Relaxed structures from a DFT study of V on Si's site at the Si core of the basal 30° Shockley partial in SiC (P63mc)

They can include metastable forms and reference structures, such as a clean host or a free molecule. Learned potentials proposed many of the starting structures, and made any amorphous part.

The defect in the dipole's cell (C448Si447V, charge -1, net moment 2 μB), relaxed in r2SCAN:
896
Lattice="19.1785 -20.1684 -0.681 18.2296 20.1684 0.7312 0 0 12.3107" pbc="T T T"
Si 11.869 0.265 0.046
Si 20.813 -2.2 0.129
C 15.394 -0.33 0.085
C 17.273 -17.957 0.197
Si 20.835 -17.333 0.198
C 20.893 -5.354 0.236
Si 19.103 -4.729 0.225
C 19.046 -2.834 0.155
C 24.402 -2.798 0.184
Si 15.49 -2.219 0.192
Si 26.189 -2.141 0.151
C 15.554 -15.434 0.291
C 20.888 -15.443 0.251
Si 19.113 -14.81 0.263
C 19.141 -12.914 0.292
C 24.502 -12.927 0.312
Si 15.585 -12.289 0.327
Si 20.925 -12.29 0.291
C 15.593 -10.403 0.326
C 20.931 -10.399 0.3
Si 17.369 -9.773 0.301
Si 22.714 -9.762 0.319
C 17.361 -7.88 0.282
C 22.704 -7.862 0.311
Si 15.582 -7.261 0.297
Si 20.918 -7.244 0.279
C 15.561 -5.376 0.27
C 26.271 -5.306 0.348
Si 13.781 -4.756 0.311
Si 24.468 -4.692 0.269
C 13.74 -2.863 0.275
Si 10.25 -2.318 0.337
C 13.807 -12.901 0.368
C 10.258 -10.391 0.429
C 26.288 -10.403 0.38
Si 12.037 -9.775 0.377
Si 28.071 -9.762 0.446
C 12.033 -7.893 0.357
Si 10.253 -7.287 0.418
Si 26.281 -7.208 0.385
C 10.25 -5.414 0.422
C 28.065 -7.852 0.472
Si 8.48 -4.786 0.496
C 8.487 -2.907 0.536
C 31.685 -5.358 0.597
Si 29.914 -4.673 0.557
Si 8.668 0.248 0.592
C 3.224 -2.845 0.668
C 30.043 -2.825 0.726
Si 5 -2.222 0.652
Si 31.78 -2.19 0.72
C 5.076 -0.328 0.75
Si 3.326 0.312 0.779
Si 35.423 0.319 0.844
C 31.897 -0.289 0.858
Si 30.154 0.364 0.927
C 3.427 2.202 0.875
Si 7.051 2.788 0.938
C 8.848 2.115 0.989
C 30.216 2.265 1.05
Si 33.739 2.843 0.968
C 7.091 4.685 0.995
Si 5.304 5.339 0.964
Si 7.112 7.863 1.038
Si 10.698 5.298 1.121
Si 32.018 5.375 1.075
C 10.69 7.212 1.122
Si 28.485 2.972 1.152
C 28.492 4.832 1.17
Si 26.711 5.419 1.243
C 26.709 7.298 1.234
Si 12.473 7.855 1.204
Si 28.489 7.903 1.175
C 12.465 9.754 1.214
Si 24.928 10.398 1.229
C 24.93 12.28 1.224
Si 12.475 12.926 1.247
C 24.997 2.253 1.319
C 12.498 4.684 1.258
C 23.182 4.753 1.323
Si 16.078 5.349 1.327
Si 21.405 5.371 1.343
C 16.053 7.245 1.283
C 21.384 7.264 1.31
Si 17.829 7.875 1.304
Si 23.155 7.895 1.285
C 17.82 9.764 1.293
C 23.15 9.776 1.267
Si 14.25 10.39 1.261
Si 19.598 10.398 1.293
C 14.257 12.287 1.282
C 19.606 12.291 1.301
Si 17.83 12.915 1.309
Si 23.16 12.907 1.271
C 17.858 14.804 1.341
C 23.176 14.791 1.302
Si 16.084 15.439 1.341
Si 21.412 15.43 1.338
Si 25.079 0.349 1.432
C 14.34 2.189 1.421
C 19.705 2.215 1.427
Si 12.525 2.786 1.353
Si 17.919 2.836 1.426
Si 23.225 2.862 1.372
C 17.866 4.725 1.358
C 16.142 17.334 1.406
Si 17.926 17.963 1.42
C 23.34 -0.295 1.523
Si 19.806 0.32 1.532
C 18.008 19.859 1.5
C 18.057 -0.322 1.572
Si 14.452 0.298 1.599
C 19.934 -17.959 1.724
Si 18.167 -17.33 1.744
C 16.39 -2.846 1.73
C 21.717 -2.822 1.692
Si 18.147 -2.21 1.683
Si 23.49 -2.18 1.683
C 12.662 -0.352 1.693
C 18.217 -15.439 1.797
Si 16.447 -14.806 1.829
Si 21.793 -14.815 1.798
C 21.819 -12.917 1.828
Si 18.252 -12.291 1.836
Si 23.606 -12.293 1.849
C 18.26 -10.402 1.839
Si 20.038 -9.768 1.836
C 14.694 -7.881 1.846
C 20.028 -7.873 1.82
Si 18.247 -7.253 1.813
C 18.222 -5.365 1.777
C 23.575 -5.336 1.811
Si 16.44 -4.74 1.79
Si 21.779 -4.717 1.769
C 27.22 -2.717 1.784
Si 12.827 -2.234 1.806
C 16.472 -12.913 1.857
Si 12.925 -12.276 1.918
C 12.928 -10.397 1.908
C 23.609 -10.398 1.865
Si 14.703 -9.772 1.867
Si 25.393 -9.759 1.909
C 25.385 -7.85 1.913
Si 12.913 -7.267 1.883
Si 23.596 -7.229 1.854
C 12.893 -5.38 1.866
Si 11.114 -4.759 1.944
Si 27.196 -4.649 1.883
Si 9.365 -9.776 1.976
C 9.363 -7.899 1.963
Si 7.59 -7.277 2.023
Si 28.965 -7.217 2.029
C 7.599 -5.401 2.046
C 28.976 -5.32 2.048
C 11.067 -2.832 1.95
Si 5.84 -4.751 2.106
Si 7.666 -2.259 2.118
Si 32.588 -4.716 2.161
C 5.878 -2.857 2.164
Si 2.351 -2.209 2.218
Si 29.087 -2.15 2.152
C 7.828 -0.367 2.196
C 32.672 -2.822 2.252
Si 34.449 -2.2 2.281
C 2.423 -0.314 2.296
Si 0.669 0.318 2.32
Si 6.027 0.287 2.278
C 34.533 -0.304 2.377
Si 32.77 0.331 2.414
Si 27.639 0.55 2.355
C 6.127 2.174 2.445
Si 4.345 2.82 2.431
C 29.282 -0.28 2.474
C 32.852 2.224 2.508
C 4.395 4.713 2.487
Si 9.781 2.728 2.619
Si 31.098 2.87 2.58
C 9.792 4.645 2.624
C 31.13 4.759 2.625
Si 8.001 5.31 2.558
C 8.008 7.221 2.582
C 27.621 2.372 2.716
Si 29.372 5.419 2.701
C 29.378 7.298 2.707
Si 9.793 7.852 2.65
C 9.787 9.756 2.676
Si 11.57 10.396 2.744
Si 25.854 2.916 2.828
C 25.828 4.792 2.801
Si 13.396 5.33 2.798
Si 24.056 5.395 2.846
C 13.376 7.231 2.759
C 24.044 7.282 2.822
Si 15.155 7.866 2.81
Si 20.495 7.883 2.846
Si 25.819 7.902 2.779
C 15.145 9.758 2.807
C 20.487 9.769 2.83
C 25.816 9.777 2.76
Si 16.927 10.394 2.829
Si 22.263 10.401 2.81
C 11.57 12.301 2.77
C 16.935 12.29 2.843
C 22.27 12.29 2.812
Si 15.155 12.916 2.831
Si 20.497 12.914 2.84
C 11.607 2.135 2.895
C 22.354 2.23 2.93
Si 15.239 2.824 2.949
C 15.191 4.713 2.867
C 20.527 4.736 2.893
Si 18.746 5.36 2.89
C 18.722 7.254 2.85
C 15.186 14.806 2.865
C 20.521 14.801 2.872
Si 18.752 15.435 2.89
C 18.801 17.329 2.949
C 26.052 -0.248 2.987
Si 22.446 0.334 3.043
C 17.037 2.206 2.974
Si 20.577 2.846 2.952
C 15.402 -0.334 3.13
C 20.696 -0.311 3.09
Si 17.149 0.31 3.086
C 19.043 -2.834 3.236
C 24.447 -2.787 3.249
Si 20.809 -2.199 3.209
C 17.275 -17.956 3.276
Si 20.837 -17.334 3.274
C 20.889 -15.443 3.328
Si 19.114 -14.81 3.34
C 15.561 -5.376 3.344
C 20.891 -5.355 3.315
Si 19.102 -4.729 3.304
Si 24.479 -4.689 3.343
C 13.741 -2.867 3.331
Si 15.489 -2.223 3.256
Si 26.244 -2.119 3.256
Si 11.792 0.255 3.294
C 15.556 -15.432 3.37
C 13.808 -12.901 3.447
C 19.141 -12.914 3.369
C 24.5 -12.925 3.39
Si 15.586 -12.288 3.404
Si 20.925 -12.29 3.368
C 15.593 -10.403 3.4
C 20.931 -10.4 3.377
Si 17.369 -9.773 3.378
Si 22.713 -9.764 3.397
C 12.033 -7.893 3.434
C 17.361 -7.88 3.358
C 22.702 -7.864 3.388
Si 15.582 -7.262 3.375
Si 20.916 -7.245 3.357
C 26.282 -5.298 3.419
Si 13.782 -4.758 3.383
C 10.257 -10.389 3.507
C 26.288 -10.405 3.457
Si 12.037 -9.775 3.453
Si 28.071 -9.766 3.524
C 28.066 -7.857 3.549
Si 10.253 -7.288 3.486
Si 26.285 -7.208 3.459
C 10.248 -5.417 3.492
Si 8.477 -4.791 3.585
Si 29.893 -4.691 3.622
C 8.475 -2.918 3.647
Si 10.229 -2.317 3.598
C 31.675 -5.347 3.674
C 3.225 -2.845 3.739
C 29.942 -2.797 3.717
Si 5.002 -2.222 3.721
Si 31.757 -2.187 3.784
C 5.085 -0.327 3.793
Si 3.331 0.312 3.836
Si 8.595 0.263 3.841
C 31.867 -0.29 3.945
Si 35.428 0.321 3.924
C 3.43 2.202 3.95
Si 30.106 0.355 4.019
Si 7.037 2.803 4.023
Si 33.742 2.846 4.048
Si 5.3 5.343 4.042
C 8.813 2.138 4.085
C 30.209 2.246 4.122
C 7.083 4.695 4.074
Si 7.112 7.861 4.115
C 10.219 -0.507 4.16
Si 28.476 2.926 4.238
Si 10.7 5.298 4.195
Si 32.021 5.377 4.155
C 10.691 7.212 4.198
C 12.503 4.688 4.329
C 28.488 4.804 4.251
Si 26.714 5.413 4.322
C 26.71 7.295 4.312
Si 12.473 7.854 4.282
Si 28.488 7.905 4.254
C 12.466 9.753 4.292
C 23.151 9.776 4.344
Si 14.249 10.392 4.339
Si 24.928 10.398 4.306
C 24.931 12.281 4.301
Si 12.472 12.928 4.324
Si 23.16 12.908 4.346
C 24.997 2.26 4.392
Si 12.538 2.797 4.425
Si 23.225 2.863 4.447
C 17.864 4.724 4.436
C 23.182 4.753 4.4
Si 16.076 5.348 4.405
Si 21.406 5.372 4.42
C 16.052 7.244 4.361
C 21.385 7.264 4.387
Si 17.828 7.875 4.382
Si 23.155 7.895 4.362
C 17.819 9.764 4.37
Si 19.598 10.398 4.371
C 14.255 12.291 4.36
C 19.606 12.291 4.379
Si 17.83 12.915 4.387
C 17.859 14.803 4.42
C 23.177 14.791 4.375
Si 16.086 15.439 4.42
Si 21.413 15.431 4.414
Si 25.114 0.365 4.495
C 14.357 2.191 4.493
C 19.702 2.215 4.505
Si 17.915 2.835 4.504
C 16.15 17.333 4.489
Si 17.931 17.963 4.502
C 23.36 -0.29 4.582
Si 19.795 0.319 4.611
C 18.01 19.859 4.581
C 12.847 -0.367 4.75
C 18.038 -0.32 4.652
Si 14.537 0.297 4.661
C 19.937 -17.96 4.801
Si 18.169 -17.331 4.823
Si 21.782 -4.717 4.843
C 16.378 -2.843 4.808
C 21.729 -2.821 4.762
Si 18.138 -2.21 4.76
Si 23.506 -2.176 4.75
C 18.218 -15.44 4.875
Si 16.447 -14.806 4.907
Si 21.79 -14.812 4.877
C 16.472 -12.912 4.936
C 21.817 -12.915 4.906
Si 18.252 -12.291 4.913
Si 23.606 -12.294 4.927
C 18.259 -10.402 4.917
C 23.609 -10.398 4.943
Si 14.707 -9.778 4.945
Si 20.038 -9.769 4.913
C 14.705 -7.894 4.923
C 20.026 -7.874 4.897
Si 18.245 -7.253 4.891
Si 23.596 -7.231 4.928
C 12.927 -5.419 4.944
C 18.218 -5.365 4.854
C 23.578 -5.337 4.881
Si 16.434 -4.738 4.868
C 27.196 -2.731 4.88
Si 12.873 -2.261 4.88
Si 12.925 -12.275 4.995
C 12.929 -10.396 4.986
Si 25.394 -9.76 4.985
C 9.366 -7.891 5.041
C 25.386 -7.85 4.987
Si 12.93 -7.287 4.961
Si 11.154 -4.838 5.018
Si 27.188 -4.656 4.969
C 11.167 -3.009 5.02
Si 9.366 -9.772 5.055
Si 7.589 -7.279 5.102
Si 28.963 -7.223 5.107
C 7.592 -5.406 5.126
C 28.972 -5.323 5.123
Si 5.83 -4.757 5.184
Si 32.584 -4.72 5.239
C 5.846 -2.87 5.244
Si 7.603 -2.251 5.199
Si 29.025 -2.146 5.226
C 32.646 -2.827 5.313
Si 2.36 -2.209 5.296
C 7.616 -0.358 5.296
Si 34.44 -2.202 5.351
C 2.443 -0.313 5.373
C 34.532 -0.306 5.449
Si 0.679 0.317 5.398
Si 5.93 0.303 5.369
C 29.164 -0.26 5.529
Si 32.774 0.328 5.483
C 6.103 2.188 5.525
Si 4.334 2.831 5.511
C 32.852 2.221 5.583
C 4.389 4.72 5.566
Si 8.003 5.311 5.635
Si 9.8 2.741 5.686
Si 31.097 2.861 5.653
C 9.798 4.652 5.701
C 31.129 4.753 5.699
C 8.009 7.221 5.66
Si 9.794 7.85 5.728
C 27.591 2.371 5.787
Si 29.373 5.418 5.77
C 13.374 7.228 5.838
C 29.379 7.297 5.782
C 9.788 9.753 5.753
C 25.817 9.778 5.837
Si 11.57 10.395 5.821
C 11.57 12.3 5.848
C 10.245 -0.516 5.899
Si 25.838 2.924 5.903
C 15.189 4.712 5.947
C 25.822 4.797 5.88
Si 13.394 5.327 5.879
Si 24.053 5.398 5.923
C 18.722 7.254 5.927
C 24.043 7.283 5.899
Si 15.154 7.866 5.888
Si 20.495 7.883 5.924
Si 25.819 7.902 5.856
C 15.145 9.758 5.884
C 20.488 9.769 5.908
Si 16.926 10.394 5.907
Si 22.264 10.401 5.888
C 16.934 12.29 5.921
C 22.271 12.291 5.89
Si 15.153 12.917 5.909
Si 20.498 12.914 5.918
C 15.183 14.807 5.942
C 20.523 14.801 5.949
C 25.945 -0.287 6.043
C 11.638 2.154 5.955
C 22.358 2.229 6.006
Si 15.236 2.823 6.03
Si 20.579 2.846 6.028
C 20.528 4.735 5.97
Si 18.747 5.36 5.967
Si 18.754 15.436 5.968
C 18.809 17.33 6.028
Si 22.455 0.333 6.109
Si 27.59 0.55 6.15
C 17.034 2.206 6.056
C 15.393 -0.33 6.241
C 20.702 -0.312 6.16
Si 11.869 0.265 6.201
Si 17.144 0.311 6.184
C 19.043 -2.835 6.307
C 24.423 -2.803 6.327
Si 15.489 -2.219 6.347
Si 20.809 -2.201 6.279
Si 26.207 -2.144 6.34
C 17.273 -17.957 6.353
Si 20.836 -17.333 6.354
C 15.554 -15.434 6.446
C 20.889 -15.443 6.406
Si 19.114 -14.81 6.418
C 19.141 -12.914 6.447
Si 20.925 -12.291 6.446
C 17.361 -7.88 6.437
Si 20.917 -7.245 6.433
C 15.56 -5.376 6.425
C 20.891 -5.356 6.388
Si 19.102 -4.73 6.379
Si 24.469 -4.698 6.421
C 13.74 -2.863 6.43
C 13.807 -12.902 6.523
C 24.501 -12.928 6.468
Si 15.585 -12.289 6.483
C 15.592 -10.404 6.481
C 20.931 -10.4 6.455
C 26.287 -10.407 6.534
Si 12.037 -9.775 6.533
Si 17.369 -9.773 6.457
Si 22.713 -9.764 6.474
C 12.033 -7.893 6.512
C 22.702 -7.865 6.464
Si 15.582 -7.262 6.453
Si 26.282 -7.213 6.537
C 26.275 -5.305 6.498
Si 13.781 -4.756 6.466
Si 10.25 -2.318 6.492
C 10.257 -10.391 6.584
Si 28.07 -9.768 6.601
C 28.063 -7.862 6.625
Si 10.253 -7.287 6.574
C 10.25 -5.414 6.577
Si 8.48 -4.786 6.652
Si 29.891 -4.697 6.695
C 8.488 -2.907 6.691
C 29.936 -2.801 6.747
Si 8.668 0.248 6.747
C 31.674 -5.35 6.753
C 3.225 -2.845 6.824
Si 5.001 -2.222 6.807
Si 31.753 -2.196 6.855
C 5.076 -0.328 6.905
Si 3.327 0.312 6.935
C 31.881 -0.299 7.004
Si 35.423 0.32 7
C 3.428 2.202 7.031
Si 30.139 0.336 7.087
C 8.849 2.115 7.144
Si 7.051 2.788 7.093
Si 33.74 2.843 7.126
Si 5.303 5.338 7.119
C 30.203 2.24 7.192
C 7.091 4.684 7.151
Si 32.018 5.374 7.231
Si 7.112 7.86 7.193
Si 28.48 2.964 7.309
C 28.491 4.824 7.325
Si 10.698 5.298 7.277
C 10.69 7.211 7.277
Si 28.489 7.902 7.331
C 12.498 4.684 7.413
Si 26.712 5.416 7.399
C 16.053 7.245 7.438
C 26.709 7.296 7.389
Si 12.473 7.854 7.36
Si 23.155 7.895 7.441
C 12.465 9.753 7.369
C 17.82 9.764 7.448
C 23.151 9.775 7.422
Si 14.249 10.391 7.416
Si 19.598 10.398 7.448
Si 24.928 10.397 7.384
C 14.255 12.29 7.437
C 24.93 12.279 7.379
Si 12.471 12.926 7.403
Si 23.16 12.907 7.426
C 24.996 2.251 7.472
Si 12.525 2.786 7.508
Si 23.224 2.862 7.527
C 17.865 4.725 7.513
C 23.182 4.752 7.478
Si 16.078 5.349 7.482
Si 21.405 5.371 7.498
C 21.385 7.264 7.465
Si 17.829 7.875 7.459
C 19.606 12.291 7.456
Si 17.829 12.915 7.464
C 17.858 14.803 7.496
C 23.177 14.791 7.457
Si 16.085 15.439 7.497
Si 21.413 15.43 7.494
Si 25.07 0.347 7.59
C 14.341 2.189 7.577
C 19.705 2.215 7.582
Si 17.918 2.836 7.581
C 16.145 17.333 7.559
Si 17.928 17.963 7.576
C 18.056 -0.322 7.727
C 23.333 -0.299 7.673
Si 19.806 0.319 7.686
C 18.007 19.859 7.655
C 21.71 -2.825 7.836
Si 18.147 -2.211 7.837
Si 23.48 -2.187 7.826
C 12.662 -0.352 7.849
Si 14.452 0.298 7.754
C 19.934 -17.959 7.879
Si 18.167 -17.33 7.9
C 18.222 -5.365 7.931
Si 16.44 -4.74 7.945
Si 21.776 -4.72 7.92
C 16.39 -2.847 7.885
C 18.217 -15.44 7.952
Si 16.447 -14.807 7.984
Si 21.793 -14.816 7.954
C 16.472 -12.913 8.013
C 21.819 -12.917 7.983
Si 18.252 -12.291 7.991
Si 23.606 -12.295 8.004
C 18.259 -10.402 7.994
C 23.608 -10.4 8.02
Si 14.702 -9.772 8.023
Si 20.038 -9.769 7.991
C 14.694 -7.881 8.001
C 20.029 -7.873 7.975
Si 12.913 -7.267 8.039
Si 18.247 -7.253 7.968
Si 23.595 -7.234 8.006
C 12.894 -5.38 8.022
C 23.571 -5.341 7.959
Si 27.185 -4.66 8.045
C 27.191 -2.729 7.95
Si 12.828 -2.234 7.962
Si 12.924 -12.277 8.072
C 12.928 -10.398 8.063
Si 9.365 -9.776 8.132
Si 25.392 -9.763 8.062
C 9.363 -7.899 8.118
C 25.382 -7.857 8.063
Si 11.114 -4.759 8.099
C 11.067 -2.832 8.106
Si 7.59 -7.277 8.178
Si 28.962 -7.226 8.182
C 7.599 -5.401 8.201
C 28.968 -5.333 8.192
Si 5.84 -4.751 8.261
Si 32.585 -4.721 8.319
C 5.879 -2.857 8.32
Si 7.666 -2.259 8.273
Si 29.054 -2.175 8.302
C 32.654 -2.827 8.384
Si 2.351 -2.209 8.374
Si 34.439 -2.203 8.425
C 7.828 -0.367 8.351
Si 6.027 0.287 8.434
C 2.423 -0.314 8.451
C 34.525 -0.306 8.527
Si 0.669 0.318 8.475
Si 27.632 0.536 8.513
C 29.269 -0.301 8.632
Si 32.76 0.323 8.571
C 6.127 2.174 8.601
Si 4.345 2.82 8.586
C 4.395 4.712 8.643
C 32.848 2.218 8.659
Si 31.092 2.858 8.733
Si 8.001 5.31 8.714
C 8.008 7.221 8.738
Si 9.782 2.728 8.774
C 9.792 4.645 8.78
C 31.128 4.752 8.775
Si 9.793 7.851 8.806
C 9.787 9.755 8.832
C 27.618 2.361 8.87
Si 29.371 5.415 8.856
C 13.376 7.231 8.915
C 29.377 7.295 8.862
Si 25.819 7.901 8.934
C 25.816 9.776 8.915
Si 11.57 10.394 8.899
C 11.57 12.298 8.926
Si 25.852 2.912 8.984
C 15.191 4.713 9.022
C 20.527 4.735 9.048
C 25.828 4.789 8.956
Si 13.396 5.33 8.954
Si 18.746 5.36 9.045
Si 24.056 5.394 9.001
C 18.722 7.254 9.005
C 24.044 7.281 8.977
Si 15.155 7.866 8.965
Si 20.495 7.883 9.001
C 15.146 9.757 8.961
C 20.487 9.769 8.985
Si 16.927 10.394 8.984
Si 22.263 10.401 8.966
C 16.935 12.289 8.998
C 22.27 12.29 8.967
Si 15.154 12.915 8.987
Si 20.497 12.914 8.995
C 15.184 14.805 9.018
C 20.52 14.8 9.027
Si 18.752 15.435 9.045
C 26.038 -0.256 9.136
C 11.607 2.135 9.051
C 17.037 2.205 9.129
C 22.355 2.229 9.085
Si 15.24 2.824 9.104
Si 20.578 2.846 9.107
C 18.802 17.329 9.104
C 20.695 -0.312 9.244
Si 17.149 0.31 9.242
Si 22.445 0.332 9.198
C 15.403 -0.335 9.285
C 17.272 -17.957 9.43
Si 20.837 -17.334 9.429
C 19.043 -2.835 9.39
C 24.4 -2.794 9.382
Si 15.49 -2.223 9.412
Si 20.808 -2.201 9.361
Si 26.189 -2.143 9.409
Si 11.792 0.255 9.45
C 15.555 -15.434 9.523
C 20.889 -15.443 9.483
Si 19.114 -14.81 9.495
C 19.141 -12.914 9.525
C 24.5 -12.924 9.545
Si 20.925 -12.29 9.524
C 20.931 -10.4 9.533
Si 17.369 -9.773 9.534
C 17.361 -7.88 9.513
C 22.703 -7.865 9.543
Si 15.583 -7.262 9.53
Si 20.917 -7.245 9.512
C 15.562 -5.376 9.5
C 20.891 -5.355 9.469
Si 13.783 -4.758 9.538
Si 19.102 -4.729 9.459
Si 24.468 -4.693 9.493
C 13.741 -2.867 9.487
C 13.808 -12.902 9.6
Si 15.585 -12.289 9.559
C 15.593 -10.404 9.556
C 26.287 -10.404 9.613
Si 12.037 -9.776 9.609
Si 22.713 -9.764 9.552
C 12.033 -7.893 9.589
Si 10.253 -7.288 9.642
Si 26.279 -7.217 9.61
C 10.248 -5.417 9.647
C 26.266 -5.323 9.562
C 10.257 -10.39 9.662
Si 28.071 -9.764 9.681
C 28.065 -7.854 9.706
Si 8.477 -4.791 9.74
C 31.684 -5.366 9.831
Si 29.904 -4.704 9.758
C 8.475 -2.918 9.802
C 29.99 -2.861 9.75
Si 10.229 -2.317 9.753
C 3.224 -2.845 9.895
Si 5.002 -2.222 9.876
Si 31.74 -2.199 9.93
C 5.085 -0.327 9.948
Si 3.331 0.311 9.992
Si 8.595 0.263 9.997
C 31.862 -0.299 10.099
Si 35.424 0.319 10.077
C 3.43 2.201 10.105
Si 30.095 0.335 10.201
C 8.813 2.138 10.241
Si 7.037 2.803 10.178
Si 33.739 2.843 10.201
C 7.083 4.695 10.23
Si 5.3 5.343 10.198
C 10.219 -0.507 10.315
C 30.21 2.244 10.271
Si 32.019 5.374 10.307
Si 7.112 7.862 10.271
Si 28.477 2.919 10.395
C 28.487 4.801 10.405
Si 10.7 5.298 10.351
C 10.691 7.212 10.354
Si 12.473 7.854 10.438
Si 28.488 7.904 10.408
C 12.465 9.753 10.448
C 24.997 2.261 10.547
C 12.503 4.688 10.484
Si 26.714 5.412 10.477
C 16.053 7.244 10.516
C 21.384 7.264 10.542
C 26.71 7.294 10.466
Si 17.829 7.875 10.537
Si 23.155 7.895 10.517
C 17.819 9.764 10.525
C 23.151 9.776 10.499
Si 14.251 10.389 10.494
Si 19.598 10.398 10.526
Si 24.928 10.398 10.461
C 14.258 12.285 10.515
C 19.606 12.291 10.534
C 24.931 12.281 10.456
Si 12.476 12.921 10.481
Si 17.83 12.914 10.542
Si 23.16 12.908 10.501
C 23.177 14.791 10.53
C 14.357 2.191 10.649
Si 12.538 2.797 10.58
Si 23.226 2.863 10.602
C 17.864 4.724 10.591
C 23.182 4.753 10.555
Si 16.077 5.348 10.56
Si 21.406 5.371 10.575
C 17.858 14.803 10.574
Si 16.084 15.438 10.574
Si 21.412 15.431 10.569
C 16.142 17.332 10.637
C 23.359 -0.29 10.737
Si 25.115 0.365 10.65
C 19.703 2.214 10.661
Si 17.916 2.834 10.66
Si 17.926 17.963 10.654
C 18.008 19.859 10.734
C 18.039 -0.32 10.808
Si 14.537 0.297 10.816
Si 19.797 0.318 10.767
C 21.721 -2.821 10.918
Si 18.14 -2.21 10.916
Si 23.495 -2.179 10.904
C 12.847 -0.367 10.905
C 19.936 -17.96 10.956
Si 18.168 -17.331 10.977
C 18.217 -15.44 11.03
Si 21.79 -14.812 11.032
Si 18.245 -7.253 11.047
C 18.219 -5.364 11.01
C 23.577 -5.336 11.039
Si 16.435 -4.738 11.024
Si 21.781 -4.716 11
C 16.38 -2.843 10.964
C 27.02 -2.788 10.974
Si 12.873 -2.261 11.036
Si 16.446 -14.807 11.062
C 16.471 -12.912 11.09
C 21.817 -12.915 11.061
Si 12.925 -12.276 11.149
Si 18.251 -12.291 11.069
Si 23.606 -12.294 11.083
C 12.929 -10.396 11.141
C 18.259 -10.402 11.072
C 23.609 -10.398 11.099
Si 14.707 -9.778 11.1
Si 20.038 -9.768 11.069
Si 25.393 -9.759 11.142
C 14.705 -7.894 11.079
C 20.028 -7.873 11.053
C 25.385 -7.851 11.144
Si 12.93 -7.287 11.116
Si 23.597 -7.229 11.085
C 12.927 -5.419 11.099
Si 27.15 -4.651 11.108
Si 9.366 -9.772 11.21
C 9.366 -7.891 11.196
Si 11.154 -4.838 11.173
C 11.167 -3.009 11.175
Si 7.589 -7.279 11.257
Si 28.962 -7.204 11.265
C 7.591 -5.406 11.281
C 28.968 -5.291 11.279
Si 5.83 -4.757 11.34
Si 32.585 -4.723 11.394
C 5.846 -2.87 11.399
Si 7.603 -2.251 11.355
V 28.977 -2.212 11.403
C 32.647 -2.829 11.466
Si 2.357 -2.209 11.451
Si 34.436 -2.204 11.502
C 7.616 -0.358 11.451
C 2.442 -0.314 11.527
Si 5.93 0.303 11.525
C 34.533 -0.307 11.602
Si 0.677 0.316 11.552
Si 32.773 0.325 11.638
C 29.193 -0.178 11.734
C 6.102 2.188 11.681
C 32.851 2.221 11.736
Si 4.334 2.832 11.666
C 4.389 4.72 11.721
Si 9.8 2.741 11.842
Si 31.096 2.863 11.805
Si 8.003 5.311 11.791
C 8.008 7.222 11.816
C 27.587 2.383 11.948
C 9.797 4.653 11.857
C 31.129 4.756 11.852
Si 29.373 5.419 11.923
C 29.378 7.297 11.936
Si 9.793 7.851 11.884
C 9.787 9.755 11.91
C 25.82 4.801 12.035
Si 13.394 5.327 12.035
C 13.375 7.228 11.993
Si 15.155 7.865 12.043
Si 25.819 7.902 12.011
C 15.146 9.756 12.039
C 25.817 9.779 11.992
Si 11.568 10.398 11.977
Si 22.264 10.402 12.043
C 11.567 12.303 12.004
C 22.271 12.291 12.045
C 10.245 -0.516 12.055
C 11.638 2.154 12.11
Si 25.838 2.929 12.059
C 15.19 4.712 12.103
C 20.528 4.735 12.126
Si 18.747 5.36 12.122
Si 24.052 5.4 12.079
C 18.722 7.254 12.083
C 24.042 7.285 12.055
Si 20.495 7.883 12.079
C 20.488 9.77 12.063
Si 16.927 10.393 12.062
C 16.936 12.289 12.076
Si 15.155 12.915 12.064
Si 20.498 12.914 12.073
C 15.186 14.805 12.097
C 20.522 14.801 12.104
Si 18.753 15.436 12.123
C 25.95 -0.278 12.196
C 17.035 2.206 12.211
C 22.359 2.229 12.162
Si 15.236 2.823 12.185
Si 20.58 2.845 12.184
C 18.805 17.33 12.182
C 20.704 -0.312 12.318
Si 17.145 0.311 12.34
Si 22.458 0.333 12.266
Si 27.605 0.556 12.311
